Relaxed point defects in Li2Ga2HgZnS6 (C2)

Each is one defect in a periodic cell, named by the atoms that it adds and removes. Nearby atoms may have rearranged, and its site needn't be the most stable one. Unless it was free, the lattice is the bulk crystal's, which may come from another functional.

S in place of one Li atom (Ga8Hg4Li7S25Zn4, charge -1), loosely relaxed in r2SCAN:
48
Lattice="-2.8476 -7.949 5.5281 2.8476 -7.949 -5.5281 11.3347 0 0.0113" pbc="T T T"
S 12.939 -7.561 -5.1
S 7.062 -7.982 -4.059
S 12.483 -8.379 -3.268
Hg 5.688 -11.736 -2.801
Hg 11.337 -11.634 -2.85
Li 8.57 -9.297 -2.757
Ga 5.714 -6.747 -2.745
Li 3.037 -9.461 -2.476
Ga 11.237 -6.729 -2.431
S 9.8 -13.239 -1.547
S 4.179 -13.316 -1.387
S 4.421 -7.966 -1.374
S 6.963 -5.342 -1.365
S 1.294 -5.309 -1.291
S 10.02 -2.681 -1.33
S 4.314 -2.543 -1.284
S 7.216 -10.616 -1.155
S 9.796 -7.926 -1.209
S 1.479 -10.653 -1.055
Zn 8.535 -1.066 -0.421
Ga 5.699 -3.885 -0.098
Zn 2.823 -1.1 -0.067
Li 5.678 -14.739 -0.038
Ga 2.839 -12.097 0.049
Ga 8.581 -12.075 -0.027
Zn 5.744 -9.206 0.048
Li 2.868 -6.701 -0.047
Ga 0.011 -3.924 0.004
Zn 11.258 -9.205 0.083
Li 8.428 -6.584 0.149
S 7.07 -2.447 1.009
S 4.211 -10.662 1.184
S 4.391 -5.249 1.227
S 1.331 -2.499 1.186
S 1.557 -13.478 1.337
S 7.353 -13.534 1.327
S 9.804 -10.643 1.254
S 1.356 -7.926 1.348
S 10.1 -5.274 1.374
S 7.014 -7.938 1.486
Hg 5.782 -12.006 2.626
Li 2.792 -9.321 2.601
Hg 0.102 -11.918 2.671
Ga 0.051 -6.712 2.714
Ga 5.624 -6.611 2.65
Li 8.543 -9.228 2.795
S 4.172 -7.863 3.815
S -1.306 -7.865 4.002

S in place of one Li atom (Ga8Hg4Li7S25Zn4, charge +2, atomic moments summing to 0.7 μB), relaxed in r2SCAN:
48
Lattice="-2.8476 -7.949 5.5281 2.8476 -7.949 -5.5281 11.3347 0 0.0113" pbc="T T T"
S 6.989 -8.019 -4.055
S 12.875 -7.732 -3.982
Ga 5.707 -6.628 -2.916
Li 8.504 -9.297 -2.761
S 2.841 -8.816 -2.802
Hg 5.672 -11.9 -2.726
Hg 11.363 -11.876 -2.748
Hg 8.516 -3.965 -2.733
Ga 11.304 -6.63 -2.597
S 4.128 -7.754 -1.569
S 10.03 -8.032 -1.463
S 4.122 -13.379 -1.337
S 9.782 -13.386 -1.346
S 6.921 -5.46 -1.341
S 1.298 -5.332 -1.319
S 7.197 -10.624 -1.204
S 4.409 -2.624 -1.206
S 10.029 -2.637 -1.191
S 1.39 -10.656 -1.082
Zn 8.331 -1.497 -0.198
Li 0.152 -14.586 -0.136
Zn 2.874 -1.234 -0.073
Li 5.64 -14.737 0.04
Ga 2.859 -12.001 -0.025
Ga 8.526 -12.03 0.015
Li 8.531 -6.794 -0.033
Ga 5.647 -4.077 0.009
Zn -0.034 -9.184 0.082
Li 2.692 -6.647 0.119
Ga 11.31 -4.057 0.056
Zn 5.841 -9.468 0.237
S 1.479 -2.741 1.088
S 4.149 -10.605 1.236
S 9.773 -10.582 1.229
S 6.982 -2.677 1.229
S 1.53 -13.277 1.326
S 7.242 -13.404 1.364
S 7.01 -7.96 1.427
S 4.388 -5.442 1.354
S 10.034 -5.427 1.359
S 1.339 -7.992 1.479
Hg -0.004 -11.709 2.779
Li 2.843 -9.27 2.773
Li 8.476 -9.278 2.767
Ga -0.008 -6.758 2.764
Ga 5.664 -6.765 2.77
S -1.347 -8.004 4.048
S 4.315 -7.957 4.111

S in place of one Hg atom (Ga8Hg3Li8S25Zn4, charge +2), loosely relaxed in r2SCAN:
48
Lattice="-2.8476 -7.949 5.5281 2.8476 -7.949 -5.5281 11.3347 0 0.0113" pbc="T T T"
S 7.042 -8.082 -4.159
S 12.656 -7.946 -4.043
Ga 5.718 -6.794 -2.863
Hg 11.212 -11.755 -2.796
Li 8.528 -9.354 -2.761
Hg 5.805 -11.706 -2.693
Li 2.828 -9.252 -2.749
Ga 11.293 -6.784 -2.72
S 2.753 -4.125 -2.715
S 4.378 -7.959 -1.496
S 6.998 -5.428 -1.459
S 3.923 -2.898 -1.487
S 4.203 -13.3 -1.407
S 10.019 -8.052 -1.368
S 9.781 -13.365 -1.338
S 1.492 -10.598 -1.248
S 1.175 -5.351 -1.244
S 10.012 -2.542 -1.15
S 7.338 -10.565 -1.022
Ga 2.904 -11.973 -0.082
Ga 5.693 -4.259 -0.051
Li 5.652 -14.702 -0.018
Li 11.32 -14.697 0.005
Zn 0.239 -9.08 -0.043
Zn 5.694 -9.13 0.007
Li 2.901 -6.742 -0.026
Li 8.514 -6.742 0.004
Zn 8.467 -1.174 0.007
Zn 2.643 -1.127 0.003
Ga 8.482 -12.181 0.086
Ga 11.256 -3.936 0.125
S 6.861 -2.649 1.039
S 4.154 -10.524 1.148
S 1.668 -13.387 1.209
S 1.348 -2.595 1.263
S 4.366 -5.404 1.368
S 10 -5.349 1.382
S 7.149 -13.368 1.462
S 10.134 -10.827 1.541
S 7.034 -7.952 1.463
S 1.393 -7.874 1.466
Li 2.802 -9.297 2.7
Hg 5.645 -11.639 2.789
Li 8.49 -9.259 2.809
Ga 5.649 -6.781 2.773
Ga 0.013 -6.648 2.751
S -1.371 -7.892 4.008
S 4.269 -7.985 4.061

S in place of one Hg atom (Ga8Hg3Li8S25Zn4, charge +1, atomic moments summing to 0.7 μB), loosely relaxed in r2SCAN:
48
Lattice="-2.8476 -7.949 5.5281 2.8476 -7.949 -5.5281 11.3347 0 0.0113" pbc="T T T"
S 7.055 -7.986 -4.072
S 12.721 -7.995 -4.109
Ga 11.313 -6.802 -2.902
Hg 11.313 -11.823 -2.75
Ga 5.682 -6.752 -2.786
Hg 5.699 -11.801 -2.74
Li 2.826 -9.291 -2.721
Li 8.562 -9.273 -2.744
S 2.503 -3.809 -2.522
S 4.348 -7.983 -1.47
S 9.774 -13.384 -1.359
S 4.151 -13.346 -1.372
S 10.096 -7.935 -1.413
S 1.321 -5.198 -1.445
S 6.977 -5.432 -1.347
S 1.511 -10.621 -1.194
S 7.226 -10.559 -1.184
S 4.225 -2.775 -1.169
S 10.008 -2.588 -1.21
Li 0.036 -14.688 -0.028
Li 5.659 -14.726 -0.029
Ga 8.472 -12.057 -0.027
Ga 2.853 -12.033 0.007
Zn 0.07 -9.228 0.022
Zn 5.676 -9.181 -0.003
Li 8.52 -6.754 0.01
Li 2.919 -6.747 -0.023
Ga 5.683 -4.128 0.019
Zn 2.839 -1.193 0.012
Zn 8.482 -1.235 -0.018
Ga 11.287 -3.903 0.092
S 4.165 -10.581 1.174
S 9.786 -10.641 1.226
S 1.339 -2.569 1.237
S 6.974 -2.645 1.168
S 1.579 -13.374 1.338
S 7.174 -13.355 1.349
S 10.082 -5.38 1.336
S 7.012 -7.977 1.448
S 1.375 -7.936 1.411
S 4.381 -5.416 1.385
Li 2.771 -9.358 2.74
Ga 0.033 -6.728 2.747
Hg 5.612 -11.794 2.798
Li 8.492 -9.26 2.766
Ga 5.644 -6.796 2.767
S -1.312 -7.971 4.04
S 4.279 -8.023 4.059

S in place of one Zn atom (Ga8Hg4Li8S25Zn3, charge +4), loosely relaxed in r2SCAN:
48
Lattice="-2.8476 -7.949 5.5281 2.8476 -7.949 -5.5281 11.3347 0 0.0113" pbc="T T T"
S 12.686 -8.04 -4.08
S 7.104 -7.894 -4.05
Hg 5.752 -11.735 -2.871
Ga 11.604 -6.58 -2.885
Li 8.434 -9.396 -2.811
Li 2.846 -9.256 -2.754
Ga 5.702 -6.783 -2.725
Hg 8.443 -3.815 -2.643
Hg 3.102 -4.054 -2.547
S 4.334 -8.013 -1.465
S 4.03 -13.219 -1.426
S 9.816 -13.433 -1.348
S 10.225 -8.21 -1.265
S 6.943 -5.396 -1.334
S 1.303 -5.35 -1.294
S 7.181 -10.571 -1.181
S 10.012 -2.547 -1.21
S 1.281 -10.546 -1.112
S 4.361 -2.54 -1.141
Ga 8.466 -12.065 -0.16
Li 2.941 -6.731 -0.092
Zn 8.447 -1.16 -0.082
Li 11.334 -14.796 0.009
Li 5.663 -14.57 0.001
S 0.007 -9.323 -0.003
Zn 5.662 -9.167 0
Ga 5.656 -4.028 -0.003
Ga 0.001 -3.898 -0.002
Li 8.407 -6.747 0.072
Zn 2.883 -1.157 0.087
Ga 2.868 -12.061 0.175
S 10.038 -10.535 1.119
S 6.968 -2.553 1.137
S 4.166 -10.578 1.195
S 1.322 -2.546 1.217
S 1.108 -8.212 1.264
S 4.373 -5.393 1.338
S 10.038 -5.358 1.3
S 1.51 -13.428 1.351
S 7.311 -13.24 1.436
S 6.986 -7.999 1.458
Hg 8.219 -4.088 2.536
Ga 5.621 -6.777 2.726
Li 2.915 -9.403 2.817
Li 8.468 -9.235 2.758
Ga -0.267 -6.56 2.911
S -1.353 -8.037 4.08
S 4.223 -7.889 4.055

S in place of one Zn atom (Ga8Hg4Li8S25Zn3, charge +2), loosely relaxed in r2SCAN:
48
Lattice="-2.8476 -7.949 5.5281 2.8476 -7.949 -5.5281 11.3347 0 0.0113" pbc="T T T"
S 12.668 -8.003 -4.065
S 7.074 -7.968 -4.036
Hg 5.709 -11.739 -2.795
Li 2.923 -9.254 -2.844
Ga 5.698 -6.743 -2.761
Ga 11.504 -6.624 -2.803
Hg 11.235 -11.812 -2.721
Li 8.463 -9.385 -2.729
S 4.351 -7.99 -1.481
S 4.151 -13.392 -1.435
S 1.67 -10.672 -1.368
S 9.765 -13.379 -1.312
S 10.161 -7.984 -1.291
S 6.959 -5.392 -1.348
S 1.313 -5.349 -1.323
S 4.376 -2.612 -1.2
S 7.176 -10.606 -1.136
S 9.967 -2.594 -1.15
Li 2.967 -6.667 -0.13
Li 5.663 -14.743 -0.01
Li 11.336 -14.738 0.001
Ga 2.885 -12.071 -0.012
Ga 8.439 -12.076 0.035
Zn 5.666 -9.17 0.004
S 0.004 -9.1 -0.004
Ga 5.665 -4.056 0.006
Ga 11.333 -3.971 0.008
Zn 2.909 -1.205 0.011
Zn 8.423 -1.204 0
Li 8.388 -6.689 0.107
S 4.168 -10.614 1.15
S 1.365 -2.594 1.157
S 6.961 -2.617 1.21
S 1.556 -13.376 1.324
S 1.181 -7.98 1.266
S 10.011 -5.343 1.332
S 7.167 -13.416 1.433
S 9.639 -10.689 1.397
S 4.369 -5.39 1.358
S 6.984 -7.978 1.476
Hg 0.089 -11.797 2.742
Li 2.874 -9.397 2.731
Hg 5.639 -11.764 2.808
Li 8.394 -9.252 2.842
Ga 5.634 -6.745 2.765
Ga -0.175 -6.621 2.804
S 4.26 -7.981 4.031
S -1.329 -8.014 4.057

S in place of one Zn atom (Ga8Hg4Li8S25Zn3, charge +3, atomic moments summing to 0.7 μB), loosely relaxed in r2SCAN:
48
Lattice="-2.8476 -7.949 5.5281 2.8476 -7.949 -5.5281 11.3347 0 0.0113" pbc="T T T"
S 7.086 -7.966 -4.051
S 12.716 -7.994 -4.117
Hg 5.764 -11.679 -2.848
Li 8.443 -9.413 -2.751
Li 2.873 -9.232 -2.807
Ga 5.711 -6.766 -2.763
Ga 11.522 -6.664 -2.834
Hg 2.98 -3.912 -2.705
S 4.36 -8.005 -1.486
S 4.055 -13.222 -1.443
S 9.769 -13.442 -1.301
S 10.296 -8.097 -1.308
S 1.277 -5.363 -1.312
S 6.964 -5.416 -1.347
S 4.387 -2.597 -1.191
S 9.985 -2.572 -1.182
S 7.198 -10.631 -1.116
S 1.392 -10.451 -1.142
Li 2.997 -6.645 -0.154
Li 0.056 -14.787 -0.055
Li 5.587 -14.683 -0.059
Ga 8.399 -12.167 0.036
S 0.132 -9.157 0
Zn 5.678 -9.175 -0.012
Ga 5.687 -4.047 -0.01
Ga 11.331 -3.944 0.004
Zn 2.905 -1.206 0.022
Zn 8.446 -1.159 -0.044
Ga 2.877 -12.021 0.122
Li 8.428 -6.707 0.099
S 4.181 -10.568 1.198
S 1.316 -7.959 1.184
S 1.334 -2.56 1.18
S 6.969 -2.562 1.164
S 1.543 -13.393 1.328
S 4.387 -5.37 1.346
S 6.992 -7.979 1.445
S 10.01 -5.306 1.358
S 7.127 -13.47 1.454
S 9.601 -10.874 1.468
Ga 5.632 -6.762 2.73
Hg 8.222 -3.975 2.727
Hg 5.633 -11.789 2.841
Li 2.868 -9.35 2.758
Li 8.408 -9.253 2.786
Ga -0.183 -6.581 2.84
S -1.292 -8.062 4.002
S 4.243 -7.926 4.034

S in place of one Zn atom (Ga8Hg4Li8S25Zn3, charge +1, atomic moments summing to 0.7 μB), relaxed in r2SCAN:
48
Lattice="-2.8476 -7.949 5.5281 2.8476 -7.949 -5.5281 11.3347 0 0.0113" pbc="T T T"
S 7.063 -8.023 -4.013
S 12.65 -8.016 -4.037
Hg 5.667 -11.764 -2.784
Li 2.878 -9.32 -2.792
Ga 11.453 -6.61 -2.813
Li 8.509 -9.354 -2.667
Ga 5.694 -6.776 -2.746
Hg 11.245 -11.744 -2.615
S 4.344 -8.018 -1.465
S 4.219 -13.448 -1.378
S 1.318 -5.311 -1.383
S 9.751 -13.423 -1.332
S 1.7 -10.742 -1.286
S 10.066 -7.73 -1.267
S 6.946 -5.392 -1.346
S 7.17 -10.638 -1.157
S 4.371 -2.616 -1.222
S 9.986 -2.607 -1.151
Li 2.969 -6.614 -0.175
Li 5.67 -14.851 -0.005
Li 11.334 -14.775 0.002
Ga 2.908 -12.131 -0.013
Ga 8.418 -12.13 0.023
Zn 5.664 -9.219 0.004
S 11.329 -8.786 0.003
Ga 5.664 -4.045 0.006
Ga 11.334 -4.014 0.01
Zn 2.893 -1.226 0.001
Zn 8.438 -1.233 0.006
Li 8.369 -6.611 0.17
S 4.164 -10.642 1.168
S 1.351 -2.607 1.157
S 6.964 -2.624 1.235
S 1.573 -13.422 1.339
S 9.63 -10.747 1.296
S 1.263 -7.737 1.254
S 7.11 -13.455 1.384
S 4.38 -5.396 1.352
S 10.015 -5.311 1.392
S 6.991 -8.01 1.461
Hg 0.086 -11.734 2.638
Li 2.816 -9.361 2.665
Ga 5.639 -6.78 2.75
Hg 5.669 -11.77 2.797
Li 8.446 -9.319 2.79
Ga -0.115 -6.613 2.813
S -1.315 -8.02 4.032
S 4.272 -8.04 4.007

S in place of one Ga atom (Ga7Hg4Li8S25Zn4, charge +3), loosely relaxed in r2SCAN:
48
Lattice="-2.8476 -7.949 5.5281 2.8476 -7.949 -5.5281 11.3347 0 0.0113" pbc="T T T"
S 7.086 -7.904 -4.105
S 12.673 -8.014 -4.048
Hg 5.882 -11.648 -2.92
Li 2.836 -9.29 -2.768
Li 8.507 -9.27 -2.766
Ga 11.315 -6.776 -2.782
Ga 5.704 -6.773 -2.742
Hg 11.11 -11.594 -2.547
S 4.02 -13.327 -1.549
S 4.355 -8.027 -1.482
S 9.939 -7.915 -1.421
S 1.303 -5.473 -1.357
S 9.776 -13.371 -1.328
S 6.977 -5.427 -1.349
S 7.203 -10.583 -1.164
S 4.386 -2.683 -1.246
S 1.481 -10.48 -1.126
S 9.997 -2.706 -1.115
Li 5.712 -14.717 -0.07
Zn 11.098 -9.279 -0.062
Li 2.963 -6.693 -0.108
Ga 0.149 -4.024 -0.078
Ga 8.469 -12.052 0.031
Zn 5.689 -9.176 -0.007
Ga 5.699 -4.102 -0.012
Zn 8.492 -1.222 0.014
Li 11.223 -14.642 0.095
Ga 2.698 -11.973 0.071
Li 8.456 -6.769 0.054
Zn 3.09 -1.371 0.119
S 4.184 -10.655 1.131
S 1.36 -2.549 1.146
S 6.977 -2.631 1.172
S 1.534 -13.418 1.349
S 9.793 -10.634 1.26
S 4.394 -5.428 1.338
S 7.184 -13.383 1.357
S 7.008 -7.999 1.473
S 1.172 -7.773 1.609
S 10.166 -5.388 1.565
Li 8.377 -9.403 2.73
Hg 0 -11.897 2.769
Hg 5.666 -11.864 2.776
Li 2.934 -9.39 2.793
Ga 5.666 -6.77 2.767
S -0.013 -6.646 2.758
S -1.184 -7.781 3.89
S 4.324 -8.006 4.053

S in place of one Ga atom (Ga7Hg4Li8S25Zn4, charge +1), loosely relaxed in r2SCAN:
48
Lattice="-2.8476 -7.949 5.5281 2.8476 -7.949 -5.5281 11.3347 0 0.0113" pbc="T T T"
S 12.711 -7.953 -4.084
S 7.015 -7.989 -4.044
Hg 11.404 -11.802 -2.808
Li 2.84 -9.265 -2.769
Li 8.508 -9.333 -2.766
Ga 5.647 -6.743 -2.763
Ga 11.37 -6.745 -2.76
Hg 2.847 -3.985 -2.756
Hg 5.639 -11.798 -2.702
S 10.009 -7.996 -1.477
S 9.798 -13.305 -1.371
S 4.311 -7.958 -1.441
S 6.945 -5.376 -1.409
S 1.279 -5.416 -1.318
S 1.552 -10.569 -1.18
S 7.179 -10.551 -1.159
S 4.352 -2.691 -1.208
S 10.053 -2.515 -1.234
S 4.316 -13.284 -1.113
Zn 11.21 -9.351 -0.105
Li 8.417 -6.795 -0.133
Ga 11.282 -4.013 -0.051
Li 11.312 -14.663 -0.031
Ga 8.477 -12.016 0
Zn 5.668 -9.146 0.014
Li 2.857 -6.711 0.028
Ga 5.702 -4.069 0.012
Zn 8.503 -1.199 -0.001
Li 5.755 -14.742 0.125
Ga 2.887 -11.962 0.061
Zn 2.972 -1.422 0.137
S 9.837 -5.325 1.096
S 9.829 -10.641 1.221
S 4.138 -10.48 1.248
S 1.291 -2.635 1.189
S 6.999 -2.607 1.175
S 1.554 -13.368 1.309
S 7.227 -13.323 1.411
S 7.006 -7.915 1.441
S 4.375 -5.359 1.378
S 1.157 -8.028 1.59
Li 8.452 -9.311 2.624
Hg 5.67 -11.744 2.782
S -0.019 -6.862 2.785
Ga 5.664 -6.702 2.768
Li 2.867 -9.306 2.896
S -1.173 -8.06 3.96
S 4.325 -7.921 4.089

S in place of one Ga atom (Ga7Hg4Li8S25Zn4, charge +2, atomic moments summing to 0.7 μB), loosely relaxed in r2SCAN:
48
Lattice="-2.8476 -7.949 5.5281 2.8476 -7.949 -5.5281 11.3347 0 0.0113" pbc="T T T"
S 12.695 -7.965 -4.077
S 7.045 -7.95 -4.102
Li 2.836 -9.264 -2.781
Li 8.502 -9.319 -2.814
Ga 5.682 -6.757 -2.766
Ga 11.33 -6.755 -2.785
Hg 5.709 -11.729 -2.748
Hg 11.213 -11.699 -2.599
S 4.344 -7.993 -1.474
S 9.947 -7.964 -1.493
S 1.306 -5.462 -1.35
S 6.963 -5.42 -1.365
S 9.766 -13.363 -1.328
S 4.291 -13.136 -1.157
S 1.526 -10.52 -1.17
S 7.209 -10.534 -1.163
S 4.369 -2.693 -1.229
S 10.018 -2.686 -1.126
Zn 11.141 -9.31 -0.116
Li 5.726 -14.701 0.034
Li 11.309 -14.651 0.02
Ga 8.459 -12.023 0.015
Zn 5.69 -9.141 0.011
Li 8.454 -6.807 -0.026
Li 2.928 -6.717 -0.043
Ga 0.1 -4.062 -0.04
Ga 5.687 -4.103 0.002
Zn 8.51 -1.222 0.018
Ga 2.835 -11.904 0.097
Zn 3.029 -1.4 0.108
S 9.804 -10.637 1.225
S 7.02 -2.667 1.171
S 1.333 -2.582 1.16
S 1.569 -13.366 1.327
S 4.146 -10.462 1.253
S 7.19 -13.328 1.391
S 1.126 -7.983 1.43
S 10.099 -5.484 1.44
S 4.366 -5.383 1.378
S 7.009 -7.949 1.479
S -0.018 -6.805 2.634
Hg -0.001 -11.906 2.744
Li 8.383 -9.406 2.693
Hg 5.625 -11.789 2.778
Ga 5.642 -6.743 2.772
Li 2.824 -9.263 2.853
S -1.225 -7.923 3.794
S 4.32 -7.972 4.096

Li in place of one S atom (Ga8Hg4Li9S23Zn4, charge +1), relaxed in r2SCAN:
48
Lattice="-2.8476 -7.949 5.5281 2.8476 -7.949 -5.5281 11.3347 0 0.0113" pbc="T T T"
S 6.974 -8.046 -4.229
S 12.654 -8.018 -4.064
Li 2.815 -9.354 -2.794
Li 8.516 -9.357 -2.773
Ga 5.645 -6.748 -2.845
Hg 11.36 -11.906 -2.723
Hg 5.784 -11.79 -2.707
Ga 11.373 -6.753 -2.7
Hg 3.68 -3.56 -1.965
S 4.346 -8.018 -1.532
S 9.978 -8.019 -1.458
S 4.059 -13.306 -1.408
S 9.716 -13.325 -1.371
S 6.995 -5.513 -1.432
S 1.338 -5.342 -1.422
S 1.464 -10.556 -1.207
S 10.01 -2.63 -1.186
S 7.259 -10.574 -1.126
Li 5.445 -1.367 -0.254
Ga 5.568 -4.279 -0.153
Li 2.697 -6.838 -0.098
Ga 11.346 -4.104 -0.063
Li 5.644 -14.473 -0.019
Ga 2.761 -12.007 -0.018
Zn 5.683 -9.18 -0.049
Li 8.487 -6.849 0.015
Zn 8.509 -1.284 0.014
Li 11.221 -14.579 0.086
Zn 11.205 -9.278 0.062
Zn 2.356 -0.973 0.133
Ga 8.594 -11.956 0.158
S 6.848 -2.766 1.033
S 4.2 -10.639 1.116
S 1.34 -2.713 1.195
S 4.287 -5.505 1.315
S 10.004 -5.4 1.3
S 7.244 -13.364 1.387
S 1.511 -13.274 1.424
S 10.026 -10.745 1.41
S 1.233 -8.017 1.478
S 6.961 -8.018 1.49
Li 3.086 -9.038 2.362
Li 8.52 -9.389 2.711
Ga -0.063 -6.704 2.744
Hg 5.701 -11.814 2.751
Ga 5.639 -6.743 2.757
S -1.536 -7.852 4.017
S 4.246 -7.978 4.12

Li in place of one S atom (Ga8Hg4Li9S23Zn4, charge +3), relaxed in r2SCAN:
48
Lattice="-2.8476 -7.949 5.5281 2.8476 -7.949 -5.5281 11.3347 0 0.0113" pbc="T T T"
S 7.007 -8.167 -4.241
S 12.704 -8.047 -4.166
Li 2.884 -9.358 -2.913
Ga 11.394 -6.789 -2.863
Li 8.716 -9.36 -2.816
Ga 5.743 -6.87 -2.82
Hg 11.35 -11.74 -2.686
Hg 5.42 -11.656 -2.422
S 4.288 -7.965 -1.56
S 10.094 -8.038 -1.552
S 7.128 -5.527 -1.61
S 1.328 -5.45 -1.416
S 4.084 -13.383 -1.318
S 9.696 -13.257 -1.328
S 10.09 -2.554 -1.286
S 1.568 -10.54 -1.223
S 7.179 -10.408 -1.22
Li 8.777 -6.723 -0.195
Ga 11.385 -4.012 -0.13
Li 5.682 -14.715 0.01
Li 11.222 -14.621 -0.049
Ga 2.848 -11.947 -0.003
Ga 8.434 -11.892 -0.011
Zn 0.074 -9.146 -0.041
Zn 5.624 -9.017 -0.035
Li 2.836 -6.785 -0.007
Zn 8.509 -1.39 0
Zn 2.371 -0.77 0.021
Ga 6.289 -5.208 0.434
S 6.914 -3.01 1.006
S 1.529 -2.678 1.015
S 9.789 -10.46 1.15
Li 4.335 -2.821 1.106
S 4.209 -10.52 1.153
S 1.628 -13.372 1.331
S 7.233 -13.342 1.304
S 6.872 -7.474 1.338
S 10.085 -5.269 1.268
S 4.244 -5.357 1.426
S 1.329 -7.967 1.472
Hg -0.285 -12.179 2.336
Hg 5.796 -11.707 2.649
Li 2.89 -9.24 2.642
Li 8.386 -9.122 2.603
Ga -0.023 -6.638 2.644
Ga 5.437 -6.664 2.979
S -1.535 -7.765 3.881
S 4.248 -8.106 4.16

Li in place of one S atom (Ga8Hg4Li9S23Zn4, charge -1), relaxed in r2SCAN:
48
Lattice="-2.8476 -7.949 5.5281 2.8476 -7.949 -5.5281 11.3347 0 0.0113" pbc="T T T"
S 6.925 -8.122 -4.294
S 12.709 -7.965 -4.065
Ga 5.701 -6.791 -2.853
Li 8.557 -9.352 -2.813
Li 2.802 -9.328 -2.751
Hg 11.326 -11.773 -2.668
Ga 11.403 -6.707 -2.72
Hg 8.507 -3.995 -2.681
Hg 3.359 -2.861 -1.842
S 4.353 -8.017 -1.519
S 10.049 -8.034 -1.494
S 9.683 -13.354 -1.374
S 4.086 -13.322 -1.39
S 7.157 -5.74 -1.421
S 1.337 -5.297 -1.427
S 7.176 -10.582 -1.242
S 10.008 -2.642 -1.196
S 1.538 -10.587 -1.128
Ga 5.594 -4.191 -0.428
Li 5.394 -1.549 -0.23
Zn 5.68 -9.207 -0.052
Li 2.748 -6.764 -0.083
Zn 2.414 -1.126 -0.128
Li 5.639 -14.589 -0.02
Ga 8.504 -11.943 0.032
Ga 11.329 -4.104 -0.042
Ga 2.816 -12.049 0.063
Zn 11.233 -9.289 0.059
Li 8.581 -6.951 0.082
Zn 8.53 -1.322 0.098
Li -0.075 -14.425 0.169
S 6.999 -2.782 1.134
S 4.25 -10.655 1.173
S 1.258 -2.668 1.214
S 7.227 -13.372 1.342
S 9.895 -10.722 1.268
S 4.365 -5.539 1.31
S 9.999 -5.382 1.334
S 6.952 -8.07 1.505
S 1.234 -7.971 1.458
S 1.566 -13.201 1.562
Li 2.987 -9.146 2.429
Hg 2.934 -3.931 2.644
Li 8.542 -9.369 2.74
Ga 5.594 -6.796 2.764
Ga -0.083 -6.69 2.76
S -1.63 -7.696 4.045
S 4.241 -8.079 4.148

Li in place of one S atom (Ga8Hg4Li9S23Zn4, charge -3), relaxed in r2SCAN:
48
Lattice="-2.8476 -7.949 5.5281 2.8476 -7.949 -5.5281 11.3347 0 0.0113" pbc="T T T"
S 6.915 -8.203 -4.287
S 12.664 -7.972 -4.094
Hg 11.114 -11.138 -3.18
Li 8.623 -9.619 -3.128
Ga 5.729 -6.877 -2.899
Li 2.742 -9.348 -2.709
Ga 11.339 -6.806 -2.714
Hg 8.439 -3.994 -2.551
Hg 3.11 -3.187 -1.754
S 10.043 -8.167 -1.461
S 4.383 -8.079 -1.482
S 9.857 -13.193 -1.377
S 7.139 -5.818 -1.433
S 1.235 -5.416 -1.353
S 4.113 -13.367 -1.243
S 7.233 -10.631 -1.248
S 10.001 -2.706 -1.076
S 1.61 -10.586 -1.022
Ga 5.12 -4.582 -0.665
Li 2.712 -6.81 -0.119
Zn 2.464 -1.315 -0.099
Zn 5.772 -9.264 -0.036
Li 5.696 -14.688 0.103
Ga 8.557 -11.996 0.06
Zn -0.002 -9.383 0.118
Li 8.619 -6.977 0.09
Ga 11.276 -4.209 0.091
S 6.131 -2.608 0.081
Li -0.054 -14.429 0.159
Ga 2.851 -11.977 0.154
Zn 8.33 -1.569 0.214
S 9.868 -10.719 1.346
S 4.301 -10.591 1.296
S 1.234 -2.764 1.32
S 7.221 -13.357 1.399
S 1.61 -13.255 1.536
S 4.302 -5.748 1.47
S 10.014 -5.49 1.455
S 7.003 -8.062 1.551
S 1.311 -8.117 1.723
Li 3.713 -8.303 1.948
Hg 2.908 -4.066 2.744
Li 8.512 -9.395 2.834
Ga -0.075 -6.727 2.882
Ga 5.79 -6.704 2.942
Li 2.192 -9.178 4.052
S 4.409 -7.947 4.212
S -1.608 -7.787 4.151

Li in place of one S atom (Ga8Hg4Li9S23Zn4, charge +2, atomic moments summing to 0.6 μB), loosely relaxed in r2SCAN:
48
Lattice="-2.8476 -7.949 5.5281 2.8476 -7.949 -5.5281 11.3347 0 0.0113" pbc="T T T"
S 6.959 -8.125 -4.227
S 12.754 -7.959 -4.15
Li 2.888 -9.354 -2.895
Hg 11.27 -11.705 -2.784
Li 8.653 -9.196 -2.759
Ga 5.713 -6.829 -2.782
Ga 11.4 -6.74 -2.847
Hg 5.539 -11.948 -2.504
S 7.13 -5.53 -1.587
S 4.283 -7.981 -1.541
S 10.099 -7.953 -1.503
S 9.716 -13.284 -1.4
S 1.329 -5.408 -1.396
S 4.034 -13.437 -1.304
S 1.533 -10.559 -1.272
S 7.159 -10.48 -1.3
S 10.03 -2.577 -1.235
Li 11.258 -14.587 -0.089
Ga 8.445 -11.92 -0.084
Zn 0.092 -9.144 -0.07
Zn 5.619 -9.123 -0.063
Li 8.63 -6.81 -0.083
Ga 11.354 -4.007 -0.09
Li 5.681 -14.71 0.025
Ga 2.807 -11.953 -0.032
Li 2.877 -6.746 -0.011
Zn 8.52 -1.229 -0.003
Zn 2.333 -0.821 0.063
Ga 6.569 -4.958 0.583
S 6.89 -2.607 1.046
S 4.176 -10.575 1.133
S 9.782 -10.468 1.084
S 1.496 -2.706 1.074
Li 4.383 -2.78 1.175
S 1.595 -13.363 1.327
S 7.252 -13.316 1.297
S 10.061 -5.307 1.281
S 6.899 -7.854 1.386
S 4.348 -5.331 1.356
S 1.34 -7.966 1.457
Hg -0.315 -12.157 2.323
Li 8.366 -9.265 2.642
Li 2.938 -9.21 2.617
Hg 5.73 -11.758 2.699
Ga -0.052 -6.689 2.651
Ga 5.527 -6.733 2.815
S -1.546 -7.851 3.88
S 4.26 -8.012 4.11
